Relaxed structures: SrZr0.75Sn0.25O3/Ba0.5Ca0.5Zr0.25Hf0.75O3 on SrZr0.75Sn0.25O3(001)

Each layer is strained to the substrate's lattice, and an alloy is one ordered cell. In a superlattice, the layers' middles were held while the interfaces relaxed.

Bulk Ba0.5Ca0.5Zr0.25Hf0.75O3, strained in its (001) plane, started from a⁻a⁻c⁻ tilts (Ba0.5Ca0.5Zr0.25Hf0.75O3), relaxed in r2SCAN:
{"group": "P-1", "cell": {"a": 5.79, "b": 5.79, "c": 8.234, "alpha": 90.02, "beta": 90.03, "gamma": 90.0}, "sites": [["Ba", "2i", 0.01, 0.5103, 0.2506], ["Ca", "2i", 0.4853, 0.9847, 0.7483], ["Hf", "1b", 0, 0, 0.5], ["Hf", "1e", 0.5, 0.5, 0], ["Hf", "1h", 0.5, 0.5, 0.5], ["O", "2i", 0.0669, 0.9673, 0.7488], ["O", "2i", 0.2149, 0.2867, 0.0005], ["O", "2i", 0.2183, 0.2818, 0.4994], ["O", "2i", 0.2905, 0.7904, 0.4525], ["O", "2i", 0.2949, 0.7926, 0.0488], ["O", "2i", 0.4669, 0.5651, 0.7499], ["Zr", "1a", 0, 0, 0]]}

A superlattice of the two layers (5 Ba, 6 Ca, 8 Hf, 72 O, 3 Sn, 13 Sr and 13 Zr atoms), relaxed in r2SCAN:
120
Lattice="5.79 0 0 0 5.79 0 0.0025 0.0266 49.2456" pbc="T T T"
O 4.135 1.199 0.057
O 4.671 4.024 0.425
Ba 2.934 5.712 2.033
O 0.221 0.328 2.078
Ca 0.056 2.747 2.146
O 2.47 2.78 2.063
O 4.565 4.101 3.746
O 4.143 1.263 4.059
Hf 2.876 2.897 4.117
Hf 5.778 5.775 4.117
O 1.627 4.534 4.157
O 1.186 1.693 4.498
Ba 2.833 0.068 6.168
Ca 5.698 2.991 6.172
O 3.272 3.071 6.175
O 5.579 5.417 6.171
O 1.198 1.712 7.832
Zr 5.787 0.005 8.234
O 4.127 1.249 8.231
Hf 2.892 2.9 8.234
O 1.657 4.55 8.238
O 4.586 4.087 8.637
O 0.185 0.393 10.302
O 2.513 2.709 10.294
Ca 0.084 2.816 10.307
Ba 2.95 5.738 10.297
O 4.572 4.115 11.96
O 1.627 4.533 12.347
Hf 5.785 0.007 12.351
O 4.154 1.271 12.356
Hf 2.89 2.902 12.351
O 1.209 1.689 12.742
Ba 2.83 0.066 14.405
Ca 5.696 2.988 14.395
O 3.267 3.095 14.409
O 5.595 5.411 14.4
O 1.182 1.719 16.082
O 1.656 4.557 16.448
O 4.122 1.252 16.517
Hf 2.878 2.901 16.477
Zr 5.783 5.782 16.478
O 4.579 4.084 16.861
O 0.223 0.346 18.547
Ca 0.056 2.772 18.493
O 2.479 2.776 18.545
Ba 2.942 5.714 18.564
O 4.643 4.061 20.181
O 4.13 1.218 20.537
Hf 0.008 0.018 20.618
Hf 2.931 2.904 20.613
O 1.683 4.557 20.826
O 1.247 1.668 20.997
O 3.4 2.949 22.63
Ca 0.007 3.089 22.564
O 5.399 5.494 22.616
Sr 2.875 0.164 22.651
O 1.155 1.751 24.236
O 1.687 4.618 24.436
Zr 5.78 0.013 24.656
Zr 2.882 2.919 24.664
O 4.071 1.214 24.907
O 4.545 4.151 25.036
O 0.399 0.167 26.708
Sr 5.746 2.763 26.731
O 2.48 2.948 26.734
Sr 2.923 5.635 26.733
O 4.159 1.303 28.48
O 4.492 4.185 28.452
Zr 5.786 0.021 28.765
Sn 2.889 2.906 28.768
O 1.62 4.516 29.045
O 1.287 1.637 29.097
Sr 2.863 0.172 30.798
O 3.294 2.835 30.805
Sr 0.03 3.066 30.807
O 5.384 5.707 30.815
O 1.217 1.693 32.573
O 1.669 4.586 32.577
Zr 5.786 0.018 32.875
Zr 2.891 2.913 32.875
O 4.112 1.24 33.174
O 4.564 4.134 33.178
O 0.407 0.116 34.925
Sr 5.752 2.76 34.936
O 2.484 3.001 34.938
Sr 2.919 5.65 34.94
O 4.162 1.31 36.667
O 4.495 4.188 36.659
Zr 5.787 0.02 36.968
Sn 2.892 2.915 36.968
O 1.289 1.643 37.277
O 1.622 4.521 37.269
Sr 2.866 0.18 38.996
O 3.301 2.83 38.998
Sr 0.033 3.07 39
O 5.378 5.715 39.011
O 1.223 1.695 40.749
O 1.677 4.59 40.771
Zr 5.791 0.022 41.059
Zr 2.897 2.914 41.059
O 4.116 1.239 41.354
O 4.572 4.134 41.364
O 0.409 0.137 43.109
Sr 5.762 2.76 43.119
O 2.493 2.973 43.119
Sr 2.926 5.657 43.127
O 4.499 4.194 44.805
O 4.172 1.31 44.897
Sn 2.901 2.921 45.146
Zr 0.009 5.797 45.15
O 1.63 4.52 45.409
O 1.305 1.635 45.483
Sr 2.882 0.176 47.16
O 3.301 2.934 47.172
Sr 0.048 3.039 47.207
O 5.414 5.623 47.199
O 1.289 1.643 48.912
O 1.708 4.582 48.998
Zr 2.937 2.914 49.232
Zr 0.017 5.808 49.238
